Relaxed structures from a DFT study of the fcc Al(111) / 7 atomic planes of N-terminated rock-salt TaN(111) / fcc Al(111) junction

They can include metastable forms and reference structures, such as a clean host or a free molecule. Learned potentials proposed many of the starting structures, and made any amorphous part.

The stack (Al155N52Ta39), relaxed in r2SCAN under constraints:
246
Lattice="11.2688 0 0 -5.6344 9.7591 0 0 0 43" pbc="T T F"
Al 0 1.627 6.5
Al 2.817 1.627 6.5
Al 5.634 1.627 6.5
Al 8.452 1.627 6.5
Al -1.409 4.066 6.5
Al 1.409 4.066 6.5
Al 4.226 4.066 6.5
Al 7.043 4.066 6.5
Al -2.817 6.506 6.5
Al 0 6.506 6.5
Al 2.817 6.506 6.5
Al 5.634 6.506 6.5
Al -4.226 8.946 6.5
Al -1.409 8.946 6.5
Al 1.409 8.946 6.5
Al 4.226 8.946 6.5
Al 1.409 0.813 8.811
Al 4.226 0.813 8.811
Al 7.043 0.813 8.811
Al 9.86 0.813 8.811
Al 0 3.253 8.811
Al 2.817 3.253 8.811
Al 5.634 3.253 8.811
Al 8.452 3.253 8.811
Al -1.409 5.693 8.811
Al 1.409 5.693 8.811
Al 4.226 5.693 8.811
Al 7.043 5.693 8.811
Al -2.817 8.133 8.811
Al 0 8.133 8.811
Al 2.817 8.133 8.811
Al 5.634 8.133 8.811
Al 0.031 4.855 11.031
Al -1.453 7.315 11.037
Al 1.43 7.357 11.028
Al 0 0.004 11.148
Al 2.795 0.006 11.12
Al 5.608 0.021 11.078
Al 8.453 0.029 11.12
Al -1.4 2.424 11.107
Al 1.433 2.434 11.132
Al 4.226 2.446 11.111
Al 7.043 2.441 11.103
Al 2.844 4.894 11.08
Al 5.641 4.889 11.112
Al 8.45 4.859 11.074
Al 4.243 7.342 11.117
Al 7.023 7.304 11.134
Al 0.01 6.52 13.142
Al -1.275 4.038 13.335
Al -1.508 8.864 13.348
Al 7.107 4.021 13.448
Al 1.511 4.138 13.39
Al -2.795 6.38 13.387
Al 2.796 6.636 13.354
Al 1.305 9.004 13.359
Al 2.821 1.619 13.525
Al 5.56 1.595 13.477
Al 8.458 1.644 13.487
Al 0.087 1.667 13.506
Al 4.238 4.146 13.462
Al 5.629 6.513 13.523
Al -4.24 8.855 13.495
Al 4.168 9.006 13.491
Al 1.561 0.589 15.71
Al 9.914 1.063 15.698
Al 6.97 2.19 15.69
Al 4.08 2.627 15.684
Al 0.423 3.552 15.733
Al -2.352 4.511 15.678
Al 5.9 4.923 15.676
Al 2.823 5.395 15.665
Al -0.061 6.434 15.742
Al -2.81 7.603 15.723
Al 2.354 8.366 15.693
Al -0.433 9.425 15.665
Al 5.335 8.08 15.752
N 6.929 1.977 17.546
N 3.907 2.733 17.541
N -2.166 4.254 17.523
N 6.068 5.019 17.533
N 3.028 5.678 17.498
N 2.179 8.729 17.549
N -0.82 9.441 17.495
N 1.71 0.521 17.575
N 9.91 1.199 17.566
N 0.82 3.497 17.572
N -0.057 6.487 17.6
N -3.055 7.276 17.56
N 5.2 8.016 17.623
Ta 2.184 2.283 18.478
Ta 6.483 6.708 18.53
Ta 8.124 0.787 18.56
Ta 5.086 1.363 18.708
Ta 7.445 3.792 18.748
Ta 1.335 5.348 18.727
Ta -1.845 5.942 18.699
Ta 3.38 7.362 18.686
Ta 0.471 8.165 18.66
Ta -2.492 9.075 18.743
Ta -0.032 0.08 18.793
Ta -0.921 2.93 18.753
Ta 4.359 4.529 18.773
N 5.65 3.121 19.816
N 6.557 0.246 19.922
N 0.584 1.833 19.852
N 2.559 3.908 19.934
N 4.842 6.413 19.936
N -4.329 8.499 19.922
N 3.278 1.144 19.993
N 8.521 2.355 19.961
N -0.392 4.789 19.951
N 7.684 5.682 19.977
N -1.334 7.637 19.976
N 3.835 9.22 19.978
N 1.617 7.138 20.075
Ta 3.012 5.778 20.947
Ta 10.037 1.304 21.042
Ta -2.275 4.238 20.989
Ta 5.961 4.939 21.025
Ta -0.942 9.53 20.973
Ta 1.558 0.54 21.261
Ta 6.746 2.037 21.299
Ta 4 2.806 21.26
Ta 0.727 3.388 21.254
Ta 5.262 8.086 21.308
Ta -0.051 6.462 21.398
Ta -3.112 7.366 21.37
Ta 2.097 8.847 21.42
N 8.295 0.902 22.339
N 1.366 5.151 22.322
N 7.316 3.836 22.421
N 4.233 4.635 22.424
N -1.895 5.904 22.417
N 3.396 7.47 22.443
N -2.61 9.226 22.406
N 10.973 0.032 22.542
N 5.104 1.336 22.492
N 2.239 2.282 22.46
N -1.057 3.087 22.47
N 6.454 6.602 22.454
N 0.279 8.347 22.466
Ta 0.394 1.729 23.594
Ta 5.509 3.256 23.565
Ta -1.509 7.784 23.599
Ta -4.417 8.568 23.589
Ta 6.576 0.314 23.719
Ta -0.439 4.909 23.703
Ta 4.736 6.321 23.719
Ta 1.577 6.877 23.672
Ta 3.468 1.023 23.821
Ta 8.576 2.392 23.757
Ta 2.393 4.075 23.767
Ta 3.594 9.305 23.781
Ta 7.792 5.609 23.862
N 1.678 0.556 24.783
N 9.882 1.274 24.84
N 6.839 2.086 24.839
N 3.803 2.831 24.776
N 0.753 3.493 24.807
N -2.282 4.274 24.811
N 6.001 5.064 24.799
N 2.98 5.759 24.834
N 5.098 8.015 24.778
N -3.157 7.321 24.9
N -0.874 9.522 24.934
N -0.146 6.626 24.999
N 1.949 8.663 25.041
Al 0.279 8.272 25.973
Al 5.466 8.085 26.626
Al 1.611 0.652 26.667
Al 10.07 1.11 26.692
Al 6.674 2.267 26.688
Al 3.754 3.009 26.659
Al 0.579 3.415 26.68
Al 8.915 3.863 26.661
Al 5.872 5.001 26.668
Al 2.967 5.629 26.709
Al -2.972 7.761 26.719
Al 4.366 0.435 26.783
Al -0.675 5.953 26.78
Al 2.805 8.48 26.793
Al 8.629 1.791 28.824
Al 0.297 1.756 28.928
Al 1.765 4.248 28.916
Al 7.287 4.174 28.909
Al 5.944 6.614 28.874
Al 3.048 1.709 28.975
Al -1.061 4.179 29.012
Al 4.494 4.22 29
Al -2.497 6.516 28.978
Al -3.973 9.009 29.014
Al 1.594 9.117 29.006
Al 4.473 9.139 28.974
Al 5.796 1.695 29.073
Al 0.358 6.667 29.052
Al 3.119 6.732 29.067
Al -1.161 8.959 29.062
Al 0.263 0.122 31.29
Al 3.074 0.097 31.3
Al 5.886 0.108 31.333
Al 8.708 0.143 31.27
Al -1.152 2.543 31.27
Al 1.675 2.562 31.277
Al 4.473 2.559 31.318
Al 7.308 2.556 31.29
Al -2.551 4.972 31.297
Al 0.303 4.995 31.301
Al 3.093 5.008 31.313
Al 5.913 5.004 31.288
Al -3.956 7.405 31.292
Al -1.139 7.401 31.322
Al 4.523 7.449 31.304
Al 1.69 7.461 31.332
Al 1.677 0.926 33.581
Al 4.494 0.926 33.581
Al 7.311 0.926 33.581
Al 10.128 0.926 33.581
Al 0.268 3.366 33.581
Al 3.085 3.366 33.581
Al 5.902 3.366 33.581
Al 8.72 3.366 33.581
Al -1.141 5.806 33.581
Al 1.677 5.806 33.581
Al 4.494 5.806 33.581
Al 7.311 5.806 33.581
Al -2.549 8.246 33.581
Al 0.268 8.246 33.581
Al 3.085 8.246 33.581
Al 5.902 8.246 33.581
Al 0.268 1.74 35.892
Al 3.085 1.74 35.892
Al 5.902 1.74 35.892
Al 8.72 1.74 35.892
Al -1.141 4.179 35.892
Al 1.677 4.179 35.892
Al 4.494 4.179 35.892
Al 7.311 4.179 35.892
Al -2.549 6.619 35.892
Al 0.268 6.619 35.892
Al 3.085 6.619 35.892
Al 5.902 6.619 35.892
Al -3.958 9.059 35.892
Al -1.141 9.059 35.892
Al 1.677 9.059 35.892
Al 4.494 9.059 35.892

The stack (Al152N52Ta39), relaxed in r2SCAN under constraints:
243
Lattice="11.2688 0 0 -5.6344 9.7591 0 0 0 43" pbc="T T F"
Al 0 1.627 6.5
Al 2.817 1.627 6.5
Al 5.634 1.627 6.5
Al 8.452 1.627 6.5
Al -1.409 4.066 6.5
Al 1.409 4.066 6.5
Al 4.226 4.066 6.5
Al 7.043 4.066 6.5
Al -2.817 6.506 6.5
Al 0 6.506 6.5
Al 2.817 6.506 6.5
Al 5.634 6.506 6.5
Al -4.226 8.946 6.5
Al -1.409 8.946 6.5
Al 1.409 8.946 6.5
Al 4.226 8.946 6.5
Al 1.409 0.813 8.811
Al 4.226 0.813 8.811
Al 7.043 0.813 8.811
Al 9.86 0.813 8.811
Al 0 3.253 8.811
Al 2.817 3.253 8.811
Al 5.634 3.253 8.811
Al 8.452 3.253 8.811
Al -1.409 5.693 8.811
Al 1.409 5.693 8.811
Al 4.226 5.693 8.811
Al 7.043 5.693 8.811
Al -2.817 8.133 8.811
Al 0 8.133 8.811
Al 2.817 8.133 8.811
Al 5.634 8.133 8.811
Al 4.243 2.459 11.034
Al 5.657 0.006 11.076
Al 8.461 0.008 11.098
Al 1.397 2.42 11.063
Al 9.851 2.43 11.111
Al 7.068 2.462 11.076
Al -2.823 4.902 11.119
Al -0.015 4.866 11.126
Al 2.778 4.894 11.084
Al 5.62 4.917 11.091
Al -1.404 7.307 11.13
Al 1.407 7.318 11.122
Al 4.212 7.327 11.114
Al 7.039 7.319 11.128
Al -2.796 9.735 11.058
Al 5.632 9.744 11.078
Al 2.907 1.603 13.234
Al 5.68 1.742 13.31
Al 4.137 4.109 13.293
Al 0.029 1.542 13.394
Al 1.381 3.917 13.405
Al -1.45 4.026 13.439
Al 6.973 4.165 13.391
Al -4.156 8.941 13.399
Al -1.282 8.972 13.402
Al 1.437 9.021 13.434
Al 8.457 1.674 13.485
Al 2.692 6.445 13.483
Al -0.031 6.462 13.493
Al 5.542 6.546 13.488
Al -2.805 6.572 13.532
Al 4.234 8.953 13.483
Al 8.459 0.156 15.688
Al 5.148 0.795 15.682
Al -0.366 2.806 15.704
Al 7.936 3.241 15.702
Al 5.077 3.661 15.668
Al 1.428 5.116 15.718
Al -1.454 5.549 15.714
Al 6.902 5.969 15.693
Al 3.931 7.204 15.668
Al 0.746 7.833 15.73
Al -2.583 8.591 15.682
Al -5.41 9.545 15.685
Al 2.299 1.735 15.772
N 8.524 0.261 17.549
N 5.456 0.967 17.523
N 4.664 3.996 17.478
N 6.814 6.266 17.534
N 3.779 7.09 17.511
N -5.315 9.307 17.545
N 2.451 1.818 17.626
N -0.555 2.564 17.56
N 7.711 3.256 17.569
N 1.591 4.803 17.56
N -1.4 5.56 17.59
N 0.731 7.773 17.603
N -2.338 8.525 17.55
Ta 8.999 1.996 18.507
Ta 2.978 3.6 18.501
Ta -1.011 7.359 18.59
Ta -4.118 7.928 18.569
Ta 3.81 0.554 18.739
Ta 4.958 5.778 18.677
Ta 2.179 6.493 18.706
Ta 4.286 8.808 18.727
Ta 1.09 9.608 18.714
Ta 0.679 1.279 18.81
Ta 5.97 2.745 18.776
Ta -0.169 4.299 18.811
Ta 8.187 5.025 18.76
N 10.04 0.778 19.934
N 7.391 1.429 19.944
N 4.031 2.323 19.938
N 1.266 3.108 19.905
N 6.422 4.68 19.869
N -2.73 6.967 19.883
N 5.631 7.447 19.945
N 2.418 8.325 19.92
N 2.079 0.006 19.976
N -1.9 3.602 19.956
N 3.217 5.117 19.994
N 0.355 6.066 19.971
N -0.58 8.861 19.991
Ta 5.462 1.013 20.939
Ta 4.744 4.035 21.026
Ta 3.819 6.961 20.979
Ta 5.867 9.341 21.029
Ta -0.514 2.401 21.062
Ta 7.544 3.206 21.052
Ta -1.565 5.488 21.057
Ta 2.309 1.865 21.319
Ta 7.01 6.253 21.263
Ta 0.856 7.691 21.344
Ta 8.515 0.148 21.407
Ta 1.494 4.7 21.398
Ta -2.297 8.561 21.401
N 3.797 0.677 22.37
N 8.944 2.072 22.404
N 5.904 2.751 22.413
N -0.345 4.165 22.418
N 5.155 5.7 22.408
N -0.986 7.187 22.414
N -4.187 8.06 22.407
N 4.297 8.585 22.448
N 0.958 9.527 22.406
N 0.662 1.136 22.513
N 3.05 3.584 22.464
N 8.043 4.817 22.487
N 2.272 6.415 22.463
Ta 10.185 0.707 23.625
Ta 7.255 1.345 23.617
Ta 1.15 3.004 23.603
Ta 0.325 5.975 23.612
Ta -2.798 6.722 23.611
Ta 2.377 8.239 23.632
Ta -0.731 9.028 23.71
Ta -3.504 9.634 23.687
Ta 4.091 2.161 23.8
Ta -1.841 3.717 23.786
Ta 5.527 7.539 23.831
Ta 6.315 4.487 23.908
Ta 3.218 5.181 23.883
N 4.631 3.971 24.722
N 6.776 6.193 24.717
N 8.523 0.217 24.819
N 5.458 0.993 24.824
N 2.438 1.737 24.843
N -0.621 2.452 24.793
N 7.618 3.168 24.785
N -1.474 5.445 24.784
N 3.792 6.962 24.827
N 0.691 7.743 24.76
N 5.932 9.206 24.847
N 1.554 4.742 24.891
N -2.321 8.392 24.901
Al 7.763 2.835 26.637
Al 0.757 7.782 26.628
Al 8.648 0.213 26.686
Al 5.449 0.791 26.673
Al 2.248 1.989 26.69
Al -0.605 2.41 26.673
Al 1.188 4.702 26.725
Al -1.563 5.271 26.652
Al 3.665 7.33 26.665
Al -2.17 8.157 26.723
Al -5.178 9.489 26.68
Al 3.749 1.482 28.807
Al 6.571 1.59 28.893
Al 2.321 3.84 28.914
Al 5.11 3.938 28.948
Al -0.557 3.978 28.95
Al 7.908 4.092 28.895
Al 0.843 6.335 28.908
Al -2.023 6.485 28.94
Al -3.518 8.847 28.861
Al -0.551 8.836 28.875
Al 2.198 8.767 28.937
Al 4.939 8.75 28.909
Al 0.779 1.468 28.951
Al 9.282 1.565 28.96
Al 3.653 6.241 28.982
Al 6.437 6.392 28.958
Al 2.256 0.692 31.21
Al 5.064 0.703 31.227
Al 0.848 3.133 31.246
Al 3.664 3.115 31.24
Al 6.487 3.143 31.235
Al -1.991 8.04 31.238
Al 6.452 8.023 31.239
Al 7.874 0.705 31.256
Al 10.687 0.687 31.256
Al 9.285 3.166 31.256
Al -0.572 5.589 31.254
Al 2.235 5.563 31.251
Al 5.067 5.567 31.266
Al 7.884 5.601 31.26
Al 0.827 8.007 31.263
Al 3.639 8 31.267
Al -0.575 2.329 33.538
Al 2.243 2.329 33.538
Al 5.06 2.329 33.538
Al 7.877 2.329 33.538
Al -1.983 4.769 33.538
Al 0.834 4.769 33.538
Al 3.651 4.769 33.538
Al 6.468 4.769 33.538
Al -3.392 7.208 33.538
Al -0.575 7.208 33.538
Al 2.243 7.208 33.538
Al 5.06 7.208 33.538
Al -4.8 9.648 33.538
Al -1.983 9.648 33.538
Al 0.834 9.648 33.538
Al 3.651 9.648 33.538
Al 0.834 1.516 35.849
Al 3.651 1.516 35.849
Al 6.468 1.516 35.849
Al 9.286 1.516 35.849
Al -0.575 3.955 35.849
Al 2.243 3.955 35.849
Al 5.06 3.955 35.849
Al 7.877 3.955 35.849
Al -1.983 6.395 35.849
Al 0.834 6.395 35.849
Al 3.651 6.395 35.849
Al 6.468 6.395 35.849
Al -3.392 8.835 35.849
Al -0.575 8.835 35.849
Al 2.243 8.835 35.849
Al 5.06 8.835 35.849

One of the parted halves (Al77N52Ta39), relaxed in r2SCAN with the first 32 atoms held:
168
Lattice="11.2688 0 0 -5.6344 9.7591 0 0 0 43" pbc="T T F"
Al 0 1.627 6.5
Al 2.817 1.627 6.5
Al 5.634 1.627 6.5
Al 8.452 1.627 6.5
Al -1.409 4.066 6.5
Al 1.409 4.066 6.5
Al 4.226 4.066 6.5
Al 7.043 4.066 6.5
Al -2.817 6.506 6.5
Al 0 6.506 6.5
Al 2.817 6.506 6.5
Al 5.634 6.506 6.5
Al -4.226 8.946 6.5
Al -1.409 8.946 6.5
Al 1.409 8.946 6.5
Al 4.226 8.946 6.5
Al 1.409 0.813 8.811
Al 4.226 0.813 8.811
Al 7.043 0.813 8.811
Al 9.86 0.813 8.811
Al 0 3.253 8.811
Al 2.817 3.253 8.811
Al 5.634 3.253 8.811
Al 8.452 3.253 8.811
Al -1.409 5.693 8.811
Al 1.409 5.693 8.811
Al 4.226 5.693 8.811
Al 7.043 5.693 8.811
Al -2.817 8.133 8.811
Al 0 8.133 8.811
Al 2.817 8.133 8.811
Al 5.634 8.133 8.811
Al 0.024 0.009 11.041
Al 2.841 0.019 11.075
Al 7.033 2.422 11.121
Al 1.397 2.475 11.071
Al 4.225 2.461 11.112
Al 9.819 2.453 11.078
Al -2.814 4.887 11.134
Al -0.017 4.888 11.101
Al 2.816 4.889 11.122
Al 5.641 4.872 11.117
Al -4.192 7.326 11.095
Al -1.405 7.326 11.103
Al 1.413 7.308 11.08
Al 4.246 7.301 11.069
Al 2.815 9.739 11.067
Al -0.002 9.754 11.106
Al -0.073 1.668 13.264
Al 4.345 8.919 13.268
Al -4.152 9.056 13.349
Al 8.438 1.463 13.402
Al 5.607 1.601 13.443
Al 2.752 1.728 13.367
Al 1.323 4.108 13.435
Al 2.894 6.507 13.431
Al 5.771 6.528 13.402
Al 1.454 8.856 13.402
Al -1.525 4 13.476
Al 7.016 4.009 13.456
Al 4.216 4.123 13.493
Al 0.005 6.503 13.453
Al -2.77 6.573 13.507
Al -1.389 9.01 13.47
Al 6.498 0.282 15.721
Al 3.633 0.815 15.704
Al 0.797 1.293 15.678
Al 8.395 2.712 15.673
Al 5.528 3.153 15.691
Al 2.609 3.548 15.679
Al -0.272 4.734 15.651
Al 7.483 5.438 15.714
Al 4.475 6.056 15.673
Al 1.553 7.05 15.705
Al -1.35 7.513 15.669
Al 6.375 8.197 15.701
Al 3.575 9.057 15.759
N 0.361 1.54 17.493
N 8.565 2.352 17.494
N 2.506 3.823 17.524
N -0.499 4.654 17.481
N 4.597 6.094 17.545
N -1.426 7.594 17.532
N -4.485 8.312 17.54
N 6.371 0.105 17.584
N 3.395 0.84 17.576
N 5.557 3.096 17.558
N 7.68 5.351 17.572
N 1.64 6.857 17.574
N 3.771 9.126 17.624
Ta 9.92 1.232 18.499
Ta 2.906 5.503 18.526
Ta -3.188 7.076 18.555
Ta -1.021 9.34 18.586
Ta 3.908 2.641 18.732
Ta 0.626 3.351 18.68
Ta -2.117 4.072 18.66
Ta 5.886 4.856 18.749
Ta 1.664 0.257 18.771
Ta 6.796 1.855 18.77
Ta -0.083 6.382 18.79
Ta 5.041 7.843 18.766
Ta 2.051 8.575 18.755
N 8.185 0.641 19.842
N 2.059 2.153 19.836
N 7.41 3.543 19.933
N 1.272 5.017 19.928
N -1.979 5.849 19.92
N 6.421 6.68 19.861
N 3.3 7.207 19.938
N 0.332 8.303 19.935
N -2.601 8.707 19.895
N 5.083 1.219 19.978
N -1.042 2.625 20.014
N 3.998 4.357 19.96
N 5.482 9.697 19.957
Ta -0.612 4.517 20.941
Ta 5.494 3.155 20.987
Ta 4.728 6.022 21.034
Ta 1.517 6.837 21.048
Ta -1.269 7.509 21.048
Ta 3.252 0.759 21.07
Ta 7.508 5.331 21.075
Ta -4.373 8.389 21.057
Ta 3.715 9.07 21.078
Ta 6.539 0.162 21.301
Ta 0.474 1.623 21.276
Ta 8.495 2.176 21.334
Ta 2.36 3.731 21.336
N 6.621 1.957 22.447
N 3.859 2.59 22.413
N -2.336 4.09 22.396
N 5.883 4.83 22.449
N 2.915 5.559 22.412
N -0.176 6.28 22.419
N -3.163 7.028 22.366
N 5.099 7.784 22.381
N -0.97 9.267 22.43
N 1.609 0.203 22.502
N 9.983 1.027 22.486
N 0.481 3.381 22.465
N 2.026 8.416 22.487
Ta 8.079 0.603 23.586
Ta 2.024 2.121 23.562
Ta 1.246 4.88 23.733
Ta 7.363 3.378 23.781
Ta 6.412 6.537 23.838
Ta 5.188 1.298 23.881
Ta -1.841 5.758 23.868
Ta 3.289 7.304 23.877
Ta 0.342 8.041 23.94
Ta -2.695 8.92 23.856
Ta 5.479 9.552 23.936
Ta -0.867 2.754 23.991
Ta 4.268 4.256 23.969
N 7.679 5.311 24.644
N 3.408 0.796 24.666
N 2.553 3.829 24.745
N -0.582 4.585 24.736
N 4.664 6.069 24.675
N 1.599 6.762 24.698
N -1.441 7.542 24.657
N -4.431 8.261 24.675
N 3.802 8.988 24.692
N 0.342 1.472 24.786
N 8.627 2.318 24.768
N 5.539 3.067 24.766
N 0.729 9.744 24.751

One of the parted halves (Al80), relaxed in r2SCAN with the first 32 atoms held:
80
Lattice="11.2688 0 0 -5.6344 9.7591 0 0 0 43" pbc="T T F"
Al -1.303 2.313 33.57
Al 1.514 2.313 33.57
Al 4.331 2.313 33.57
Al 7.149 2.313 33.57
Al -2.712 4.753 33.57
Al 0.106 4.753 33.57
Al 2.923 4.753 33.57
Al 5.74 4.753 33.57
Al -4.12 7.193 33.57
Al -1.303 7.193 33.57
Al 1.514 7.193 33.57
Al 4.331 7.193 33.57
Al -5.529 9.633 33.57
Al -2.712 9.633 33.57
Al 0.106 9.633 33.57
Al 2.923 9.633 33.57
Al 0.106 1.5 35.881
Al 2.923 1.5 35.881
Al 5.74 1.5 35.881
Al 8.557 1.5 35.881
Al -1.303 3.94 35.881
Al 1.514 3.94 35.881
Al 4.331 3.94 35.881
Al 7.149 3.94 35.881
Al -2.712 6.38 35.881
Al 0.106 6.38 35.881
Al 2.923 6.38 35.881
Al 5.74 6.38 35.881
Al -4.12 8.819 35.881
Al -1.303 8.819 35.881
Al 1.514 8.819 35.881
Al 4.331 8.819 35.881
Al 1.463 2.308 26.569
Al 4.281 2.307 26.569
Al 7.098 2.307 26.569
Al 9.915 2.308 26.568
Al 0.055 4.748 26.569
Al 2.872 4.748 26.57
Al 5.689 4.747 26.568
Al 8.506 4.747 26.567
Al -1.354 7.187 26.569
Al 1.464 7.187 26.568
Al 4.281 7.187 26.569
Al 7.098 7.187 26.57
Al -2.762 9.626 26.569
Al 0.055 9.627 26.568
Al 2.872 9.627 26.568
Al 5.69 9.627 26.569
Al 0.065 1.494 28.916
Al 2.882 1.494 28.917
Al 5.699 1.493 28.916
Al 8.517 1.494 28.916
Al -1.343 3.934 28.917
Al 1.474 3.934 28.916
Al 4.291 3.934 28.917
Al 7.108 3.934 28.917
Al -2.752 6.373 28.917
Al 0.065 6.374 28.917
Al 2.882 6.374 28.916
Al 5.699 6.373 28.917
Al -4.161 8.813 28.917
Al -1.344 8.813 28.916
Al 1.474 8.814 28.917
Al 4.291 8.814 28.917
Al 1.494 0.684 31.245
Al 4.311 0.683 31.245
Al 7.128 0.683 31.245
Al 9.945 0.684 31.245
Al 0.085 3.123 31.244
Al 2.902 3.123 31.245
Al 5.72 3.123 31.245
Al 8.537 3.123 31.245
Al -1.323 5.563 31.245
Al 1.494 5.563 31.245
Al 4.311 5.563 31.245
Al 7.128 5.563 31.245
Al -2.732 8.003 31.244
Al 0.085 8.003 31.245
Al 2.902 8.002 31.245
Al 5.72 8.003 31.245
